Relaxed surfaces of Co7Ni5 (Pmm2)

Miller indices refer to the conventional cell with roughly a = 2.5 Å, b = 7.4 Å, c = 7.1 Å. A slab's termination, or an adsorbate's site, needn't be the most stable one. Unless it was free, the lattice is the bulk crystal's, which may come from another functional.

A (102) slab (42 Co and 30 Ni atoms, net moment 100.1 μB), relaxed in r2SCAN with the first 24 atoms held:
72
Lattice="7.4206 0 0 0 8.5497 0 0 0 24.1" pbc="T T F"
Ni 1.234 0.673 11.044
Ni 6.187 0.673 11.044
Co 0 2.828 11.032
Ni 2.473 2.804 11.049
Ni 4.948 2.804 11.049
Co 1.231 4.944 11.047
Co 6.189 4.944 11.047
Co 0 7.089 11.042
Co 3.71 0.656 11.056
Ni 3.71 4.94 11.05
Co 2.47 7.076 11.051
Co 4.95 7.076 11.051
Co 0 4.242 13.044
Ni 1.234 2.087 13.056
Co 3.71 2.07 13.067
Ni 6.187 2.087 13.056
Ni 2.473 4.218 13.06
Ni 4.948 4.218 13.06
Co 1.231 6.358 13.059
Ni 3.71 6.353 13.062
Co 6.189 6.358 13.059
Co 0 8.503 13.053
Co 2.47 8.49 13.062
Co 4.95 8.49 13.062
Ni 1.24 6.407 7.039
Ni 6.181 6.407 7.039
Co 1.26 2.124 7.084
Ni 3.71 2.097 7.077
Co 6.16 2.124 7.084
Co 0 4.288 7.077
Co 2.478 4.252 7.077
Co 4.942 4.252 7.077
Co 3.71 6.399 7.08
Co 0 8.545 7.071
Ni 2.476 8.541 7.061
Ni 4.945 8.541 7.061
Co 0 1.422 8.998
Ni 2.473 1.388 9.045
Ni 4.948 1.388 9.045
Co 1.219 3.534 9.018
Ni 3.71 3.529 9.036
Co 6.201 3.534 9.018
Co 0 5.683 8.997
Co 2.464 5.657 9.015
Co 4.957 5.657 9.015
Ni 1.236 7.81 9.035
Co 3.71 7.782 9.035
Ni 6.184 7.81 9.035
Co 0 1.367 15.094
Co 2.48 1.355 15.094
Co 4.941 1.355 15.094
Ni 1.235 3.492 15.062
Co 3.71 3.474 15.098
Ni 6.186 3.492 15.062
Ni 2.469 5.632 15.07
Ni 4.952 5.632 15.07
Co 0 5.654 15.077
Co 1.223 7.768 15.106
Ni 3.71 7.767 15.056
Co 6.198 7.768 15.106
Co 1.251 0.621 17.038
Co 6.169 0.621 17.038
Co 2.462 2.748 17.031
Co 4.959 2.748 17.031
Co 0 2.789 17.013
Ni 1.239 4.911 17.036
Co 3.71 4.886 17.006
Ni 6.182 4.911 17.036
Co 0 7.036 17.032
Ni 3.71 0.601 17.07
Ni 2.48 7.037 17.062
Ni 4.941 7.037 17.062

A (032) slab (42 Co and 30 Ni atoms, net moment 99.6 μB), relaxed in r2SCAN with the first 24 atoms held:
72
Lattice="2.4585 0 0 0 25.7009 0 0 0 24.1411" pbc="T T F"
Co 0 9.996 11.049
Ni 0 1.452 11.066
Co 1.229 3.604 11.073
Co 0 5.74 11.065
Co 1.229 7.878 11.059
Ni 1.229 12.153 11.063
Co 0 14.303 11.07
Ni 1.229 16.446 11.067
Ni 0 18.587 11.065
Ni 1.229 20.723 11.059
Co 0 22.859 11.058
Co 1.229 25.006 11.068
Co 0 0 13.068
Ni 1.229 2.157 13.083
Co 0 4.308 13.089
Ni 1.229 6.451 13.086
Ni 0 8.591 13.085
Ni 1.229 10.727 13.078
Co 0 12.864 13.078
Co 1.229 15.01 13.088
Ni 0 17.158 13.086
Co 1.229 19.31 13.092
Co 0 21.446 13.084
Co 1.229 23.584 13.079
Co 1.229 2.154 7.041
Ni 1.229 6.429 7.033
Ni 1.229 15.006 7.041
Ni 0 21.444 7.044
Co 0 0.042 7.088
Co 0 4.276 7.07
Co 0 8.574 7.09
Ni 1.229 10.748 7.073
Ni 0 12.881 7.066
Co 0 17.145 7.088
Co 1.229 19.315 7.079
Co 1.229 23.584 7.072
Ni 1.229 0.742 9.048
Ni 0 2.876 9.039
Ni 1.229 5.019 9.037
Co 0 7.157 9.002
Co 1.229 9.29 9.04
Co 1.229 13.614 9.046
Co 0 15.735 9.023
Co 1.229 17.877 9.027
Co 0 19.993 9.016
Ni 1.229 22.149 9.034
Co 0 24.307 9.023
Ni 0 11.446 9.052
Ni 1.229 0.731 15.1
Co 0 2.862 15.121
Co 1.229 5.007 15.133
Ni 0 7.165 15.109
Co 1.229 9.32 15.113
Co 0 11.443 15.123
Co 1.229 13.596 15.128
Co 0 15.695 15.106
Ni 1.229 17.863 15.09
Co 0 20.014 15.145
Ni 1.229 22.157 15.116
Ni 0 24.301 15.107
Co 0 18.571 17.038
Co 0 1.466 17.077
Co 1.229 3.59 17.084
Co 0 5.732 17.069
Ni 1.229 7.869 17.082
Co 0 10.02 17.054
Ni 1.229 12.161 17.112
Ni 0 14.295 17.113
Ni 1.229 16.421 17.083
Co 1.229 20.759 17.091
Ni 0 22.887 17.098
Co 1.229 25.034 17.07

A (130) slab (42 Co and 30 Ni atoms, net moment 100.2 μB), relaxed in r2SCAN:
72
Lattice="6.9942 0 0 0 10.4625 0 0 0 22.7464" pbc="T T F"
Co 3.533 1.715 7.043
Co 5.274 3.481 7.031
Co 0.059 5.193 7.045
Co 3.492 5.214 7.04
Co 5.285 6.947 7.047
Co 3.52 8.71 7.038
Ni 0.012 1.736 7.069
Ni 1.769 3.449 7.08
Ni 1.775 6.972 7.078
Ni 0.038 8.688 7.087
Co 1.747 10.431 7.058
Ni 5.274 10.435 7.076
Co 5.276 1.731 8.733
Co 0.008 3.463 8.742
Co 3.52 3.463 8.738
Ni 1.78 5.215 8.749
Co 5.268 5.207 8.731
Co 3.529 6.961 8.741
Co 1.791 8.697 8.75
Ni 5.273 8.69 8.743
Co 3.53 10.437 8.746
Ni 1.766 1.708 8.755
Ni 0.033 6.943 8.758
Ni 0.02 10.444 8.753
Co 3.519 1.735 10.504
Co 6.989 1.736 10.514
Ni 1.77 3.473 10.502
Co 5.272 3.474 10.499
Ni 0.027 5.22 10.505
Co 3.533 5.22 10.496
Co 1.793 6.966 10.516
Ni 5.272 6.963 10.507
Ni 0.028 8.708 10.508
Co 3.532 8.708 10.515
Ni 1.772 10.453 10.512
Co 5.265 10.457 10.511
Ni 1.772 1.743 12.234
Co 5.265 1.739 12.236
Ni 0.028 3.487 12.239
Co 3.532 3.488 12.231
Co 1.793 5.229 12.23
Ni 5.272 5.232 12.239
Ni 0.027 6.976 12.241
Ni 1.77 8.723 12.244
Co 5.272 8.722 12.248
Co 3.519 10.46 12.243
Co 6.989 10.46 12.232
Co 3.533 6.975 12.25
Ni 1.766 0.025 13.992
Co 5.276 0.002 14.014
Ni 0.02 1.751 13.993
Co 3.53 1.758 14.001
Co 1.791 3.498 13.997
Ni 5.273 3.506 14.003
Co 3.529 5.235 14.005
Ni 0.033 5.253 13.988
Ni 1.78 6.981 13.998
Co 5.268 6.989 14.016
Co 0.008 8.732 14.005
Co 3.52 8.733 14.008
Co 3.533 0.019 15.703
Co 1.747 1.765 15.688
Ni 5.274 1.761 15.671
Ni 0.038 3.508 15.659
Co 3.52 3.486 15.708
Ni 1.775 5.223 15.669
Co 5.285 5.248 15.699
Co 0.059 7.002 15.701
Co 3.492 6.981 15.707
Ni 1.769 8.747 15.666
Co 5.274 8.715 15.715
Ni 0.012 10.46 15.677

A (021) slab (28 Co and 20 Ni atoms, net moment 66.2 μB), relaxed in r2SCAN with the first 18 atoms held:
48
Lattice="2.4585 0 0 0 15.8349 0 0 0 26.8525" pbc="T T F"
Co 1.229 14.89 11.112
Co 0 12.76 11.376
Ni 1.229 10.641 11.648
Ni 0 8.523 11.927
Ni 1.229 6.401 12.202
Co 0 4.276 12.478
Ni 1.229 2.142 12.746
Co 0 0 13.007
Co 1.229 13.736 13.287
Co 0 11.616 13.565
Co 1.229 9.499 13.846
Ni 0 7.364 14.113
Co 1.229 5.234 14.39
Co 0 3.104 14.653
Ni 1.229 0.985 14.926
Ni 0 14.702 15.205
Ni 1.229 12.579 15.48
Co 0 10.454 15.756
Co 0 15.012 7.157
Co 1.229 12.914 7.345
Ni 0 10.812 7.584
Co 1.229 8.718 7.889
Co 0 6.583 8.168
Ni 1.229 4.468 8.388
Ni 0 2.38 8.664
Ni 1.229 0.277 8.896
Co 0 13.945 9.19
Ni 1.229 11.788 9.465
Co 0 9.644 9.724
Co 1.229 7.546 10.002
Co 0 5.423 10.267
Co 1.229 3.313 10.549
Ni 0 1.179 10.841
Ni 1.229 8.328 16.006
Co 0 6.185 16.307
Co 1.229 4.108 16.594
Co 0 1.974 16.857
Co 1.229 15.704 17.119
Ni 0 13.567 17.387
Co 1.229 11.421 17.675
Co 0 9.23 17.927
Ni 1.229 7.138 18.186
Ni 0 5.041 18.476
Ni 1.229 2.934 18.742
Co 0 0.816 18.953
Ni 1.229 14.534 19.258
Co 0 12.433 19.486
Co 1.229 10.28 19.673

A (011) slab (21 Co and 15 Ni atoms, net moment 49.6 μB), relaxed in r2SCAN with the first 16 atoms held:
36
Lattice="2.4585 0 0 0 10.1973 0 0 0 28.8669" pbc="T T F"
Co 0 9.619 11.256
Ni 1.229 1.522 11.677
Ni 0 3.621 12.1
Ni 1.229 5.716 12.516
Co 0 7.81 12.939
Co 1.229 9.912 13.374
Ni 0 1.82 13.797
Co 1.229 3.928 14.23
Co 0 6.023 14.645
Co 1.229 8.12 15.063
Co 0 0 15.472
Ni 1.229 2.112 15.913
Co 0 4.219 16.346
Ni 1.229 6.32 16.767
Ni 0 8.418 17.189
Ni 1.229 0.316 17.606
Ni 0 9.108 7.12
Ni 1.229 0.956 7.455
Co 0 3.016 7.929
Co 1.229 5.128 8.346
Ni 0 7.205 8.66
Co 1.229 9.319 9.134
Co 0 1.225 9.545
Co 1.229 3.324 9.965
Co 0 5.406 10.372
Ni 1.229 7.508 10.804
Co 0 2.421 18.037
Co 1.229 4.503 18.476
Ni 0 6.624 18.892
Co 1.229 8.731 19.306
Co 0 0.647 19.741
Co 1.229 2.731 20.205
Co 0 4.842 20.52
Ni 1.229 6.925 20.96
Co 0 9.039 21.345
Ni 1.229 0.874 21.781

A (021) slab (28 Co and 20 Ni atoms, net moment 66.2 μB), relaxed in r2SCAN with the first 18 atoms held:
48
Lattice="2.4585 0 0 0 15.8349 0 0 0 26.8628" pbc="T T F"
Ni 1.229 10.641 11.1
Ni 0 8.523 11.379
Ni 1.229 6.401 11.654
Co 0 4.276 11.93
Ni 1.229 2.142 12.198
Co 0 0 12.459
Co 1.229 13.736 12.739
Co 0 11.616 13.017
Co 1.229 9.499 13.297
Ni 0 7.364 13.565
Co 1.229 5.234 13.841
Co 0 3.104 14.105
Ni 1.229 0.985 14.378
Ni 0 14.702 14.657
Ni 1.229 12.579 14.932
Co 0 10.454 15.208
Ni 1.229 8.32 15.475
Co 0 6.179 15.736
Ni 0 10.754 7.087
Co 1.229 8.705 7.357
Co 0 6.56 7.625
Ni 1.229 4.447 7.849
Ni 0 2.353 8.141
Ni 1.229 0.245 8.416
Co 0 13.94 8.708
Ni 1.229 11.827 8.869
Co 0 9.664 9.181
Co 1.229 7.547 9.46
Co 0 5.425 9.722
Co 1.229 3.326 10.013
Ni 0 1.181 10.294
Co 1.229 14.881 10.55
Co 0 12.761 10.801
Co 1.229 4.083 16.024
Co 0 1.972 16.326
Co 1.229 15.688 16.574
Ni 0 13.553 16.843
Co 1.229 11.414 17.139
Co 0 9.287 17.392
Ni 1.229 7.142 17.643
Ni 0 4.987 17.988
Ni 1.229 2.893 18.222
Co 0 0.778 18.413
Ni 1.229 14.497 18.713
Co 0 12.386 18.969
Co 1.229 10.273 19.253
Co 0 8.184 19.506
Co 1.229 6.115 19.725

A (001) slab (14 Co and 10 Ni atoms, net moment 33.7 μB), relaxed in r2SCAN with the first 12 atoms held:
24
Lattice="2.4585 0 0 0 7.4206 0 0 0 26.2683" pbc="T T F"
Co 1.229 1.231 10.512
Ni 1.229 3.71 10.517
Co 1.229 6.189 10.512
Co 0 0 12.235
Ni 0 2.473 12.264
Ni 0 4.948 12.264
Ni 1.229 1.234 14.004
Co 1.229 3.71 14.025
Ni 1.229 6.187 14.004
Co 0 0 15.748
Co 0 2.47 15.764
Co 0 4.95 15.764
Ni 1.229 1.258 7.048
Ni 1.229 6.162 7.048
Co 1.229 3.71 7.057
Co 0 0 8.71
Co 0 2.465 8.743
Co 0 4.956 8.743
Co 1.229 1.24 17.546
Co 1.229 6.181 17.546
Ni 1.229 3.71 17.558
Co 0 0 19.238
Ni 0 2.441 19.222
Ni 0 4.98 19.222

A (011) slab (21 Co and 15 Ni atoms, net moment 49.6 μB), relaxed in r2SCAN with the first 16 atoms held:
36
Lattice="2.4585 0 0 0 10.1973 0 0 0 28.8727" pbc="T T F"
Ni 1.229 1.522 11.261
Ni 0 3.621 11.683
Ni 1.229 5.716 12.1
Co 0 7.81 12.522
Co 1.229 9.912 12.957
Ni 0 1.82 13.38
Co 1.229 3.928 13.813
Co 0 6.023 14.228
Co 1.229 8.12 14.646
Co 0 0 15.056
Ni 1.229 2.112 15.497
Co 0 4.219 15.929
Ni 1.229 6.32 16.351
Ni 0 8.418 16.773
Ni 1.229 0.316 17.189
Co 0 2.41 17.612
Ni 1.229 0.952 7.092
Co 0 2.99 7.512
Co 1.229 5.125 7.927
Ni 0 7.208 8.303
Co 1.229 9.319 8.683
Co 0 1.207 9.135
Co 1.229 3.331 9.559
Co 0 5.404 9.954
Ni 1.229 7.506 10.402
Co 0 9.605 10.831
Co 1.229 4.519 18.076
Ni 0 6.623 18.475
Co 1.229 8.731 18.907
Co 0 0.613 19.326
Co 1.229 2.729 19.747
Co 0 4.82 20.21
Ni 1.229 6.925 20.555
Co 0 9.019 20.944
Ni 1.229 0.887 21.417
Ni 0 2.96 21.752

A (101) slab (35 Co and 25 Ni atoms, net moment 83.6 μB), relaxed in r2SCAN with the first 24 atoms held:
60
Lattice="7.4206 0 0 0 7.4138 0 0 0 25.0382" pbc="T T F"
Co 3.71 6.133 10.494
Ni 1.234 6.152 10.487
Ni 6.187 6.152 10.487
Co 0 0.815 11.06
Ni 2.473 0.788 11.07
Ni 4.948 0.788 11.07
Co 1.231 2.848 11.649
Co 6.189 2.848 11.649
Ni 3.71 2.843 11.651
Co 0 4.914 12.225
Co 2.47 4.899 12.231
Co 4.95 4.899 12.231
Co 3.71 6.948 12.814
Ni 1.234 6.967 12.807
Ni 6.187 6.967 12.807
Co 0 1.63 13.38
Ni 2.473 1.603 13.389
Ni 4.948 1.603 13.389
Co 1.231 3.663 13.968
Ni 3.71 3.658 13.97
Co 6.189 3.663 13.968
Co 0 5.73 14.545
Co 2.47 5.715 14.55
Co 4.95 5.715 14.55
Ni 3.71 1.229 7.137
Co 1.236 1.253 7.152
Co 6.184 1.253 7.152
Co 0 3.295 7.651
Co 2.487 3.278 7.65
Co 4.934 3.278 7.65
Ni 1.237 5.344 8.162
Co 3.71 5.321 8.208
Ni 6.184 5.344 8.162
Co 0 7.378 8.703
Ni 2.48 7.354 8.725
Ni 4.94 7.354 8.725
Co 1.222 2.033 9.328
Ni 3.71 2.023 9.343
Co 6.199 2.033 9.328
Co 0 4.116 9.877
Co 2.46 4.1 9.891
Co 4.961 4.1 9.891
Co 3.71 0.324 15.141
Ni 1.236 0.35 15.111
Ni 6.185 0.35 15.111
Co 0 2.438 15.685
Ni 2.47 2.421 15.701
Ni 4.951 2.421 15.701
Co 1.237 4.498 16.325
Ni 3.71 4.503 16.309
Co 6.184 4.498 16.325
Co 0 6.549 16.816
Co 2.461 6.508 16.832
Co 4.96 6.508 16.832
Co 3.71 1.147 17.358
Ni 1.246 1.173 17.387
Ni 6.174 1.173 17.387
Co 0 3.196 17.863
Ni 2.479 3.188 17.918
Ni 4.941 3.188 17.918

A (031) slab (35 Co and 25 Ni atoms, net moment 83.3 μB), relaxed in r2SCAN with the first 21 atoms held:
60
Lattice="2.4585 0 0 0 22.2562 0 0 0 26.8493" pbc="T T F"
Co 0 0 11.664
Ni 0 7.446 11.674
Ni 0 14.865 11.673
Co 1.229 5.381 12.261
Ni 1.229 12.806 12.257
Co 1.229 20.222 12.25
Co 0 3.313 12.835
Co 0 10.745 12.843
Co 0 18.166 12.838
Ni 1.229 1.257 13.417
Ni 1.229 8.674 13.422
Co 1.229 16.113 13.427
Co 0 6.594 13.996
Ni 0 14.04 14.006
Ni 0 21.459 14.005
Co 1.229 4.56 14.582
Co 1.229 11.975 14.593
Ni 1.229 19.4 14.589
Co 0 2.504 15.17
Co 0 9.907 15.167
Co 0 17.339 15.175
Ni 0 16.467 7.134
Co 1.229 14.466 7.686
Co 0 12.382 8.244
Co 0 4.921 8.33
Co 1.229 2.873 8.825
Ni 1.229 10.328 8.771
Ni 1.229 17.74 8.786
Ni 0 8.306 9.348
Co 0 15.691 9.337
Ni 0 0.832 9.374
Ni 1.229 6.26 9.889
Co 1.229 13.609 9.923
Co 1.229 21.055 9.978
Co 0 4.16 10.501
Co 0 11.556 10.487
Co 0 18.992 10.487
Ni 1.229 2.074 11.089
Co 1.229 9.512 11.076
Ni 1.229 16.929 11.116
Ni 1.229 7.826 15.742
Ni 1.229 15.276 15.733
Co 1.229 0.462 15.752
Co 0 13.207 16.344
Ni 0 20.652 16.334
Ni 0 5.748 16.376
Ni 1.229 3.715 16.918
Co 1.229 11.204 16.934
Co 1.229 18.578 16.932
Co 0 1.662 17.422
Co 0 9.1 17.5
Co 0 16.456 17.495
Co 1.229 7.044 18.021
Ni 1.229 21.876 18.044
Ni 1.229 14.432 18.065
Co 0 19.833 18.581
Ni 0 12.411 18.656
Co 1.229 17.738 19.081
Ni 1.229 10.367 19.208
Co 0 8.33 19.661

A (112) slab (42 Co and 30 Ni atoms, net moment 100.3 μB), relaxed in r2SCAN with the first 28 atoms held:
72
Lattice="7.8173 0 0 -1.5464 8.4086 0 0 0 25.3434" pbc="T T F"
Ni 2.348 0.407 10.568
Co 1.572 4.609 10.569
Ni 3.135 2.724 10.892
Co 2.362 6.92 10.898
Ni 4.697 0.839 11.215
Co 3.926 5.042 11.217
Co 5.489 3.161 11.538
Ni 4.713 7.369 11.534
Co 7.044 1.295 11.846
Co 6.271 5.486 11.855
Co 0.009 3.591 12.182
Ni -0.762 7.8 12.18
Ni 1.574 1.703 12.509
Co 0.799 5.904 12.51
Ni 2.362 4.019 12.834
Co 1.589 8.215 12.839
Ni 3.923 2.135 13.156
Co 3.153 6.337 13.158
Ni 5.486 0.256 13.476
Co 4.716 4.456 13.479
Co 6.271 2.591 13.787
Co 5.498 6.781 13.796
Ni 0.012 0.687 14.121
Co -0.764 4.886 14.123
Ni 0.801 2.998 14.45
Co 0.026 7.2 14.451
Co 2.362 1.102 14.78
Ni 1.589 5.315 14.775
Ni 4.741 0.124 7.141
Co 3.965 4.385 7.165
Co 5.462 2.411 7.445
Ni 4.728 6.688 7.417
Co 7.031 0.569 7.725
Ni 6.262 4.788 7.69
Co 0.012 2.917 8.028
Co -0.777 7.09 8.034
Co 1.564 1.039 8.307
Ni 0.797 5.212 8.305
Co 2.337 3.329 8.594
Ni 1.539 7.535 8.615
Ni 3.867 1.444 8.939
Co 3.088 5.67 8.924
Co 4.698 3.756 9.277
Ni 3.911 7.958 9.285
Co 6.28 1.887 9.597
Ni 5.491 6.067 9.622
Co 0.025 0.004 9.877
Co -0.756 4.188 9.895
Co 0.796 2.284 10.217
Ni 0.025 6.505 10.245
Ni 3.147 3.437 15.093
Co 2.361 7.64 15.124
Ni 4.706 1.545 15.409
Co 3.929 5.755 15.446
Co 5.495 3.887 15.728
Co 4.726 8.063 15.749
Ni 7.058 1.991 16.034
Co 6.298 6.166 16.075
Co 0.832 0.066 16.434
Ni 0.072 4.276 16.423
Co 1.626 2.37 16.734
Ni 0.829 6.592 16.75
Co 3.148 0.517 17.022
Ni 2.381 4.726 17.038
Ni 3.938 2.849 17.321
Co 3.161 7.048 17.318
Co 5.49 0.976 17.583
Co 4.71 5.158 17.61
Ni 6.267 3.283 17.914
Co 5.535 7.447 17.918
Co -0.036 1.4 18.186
Ni -0.826 5.559 18.231
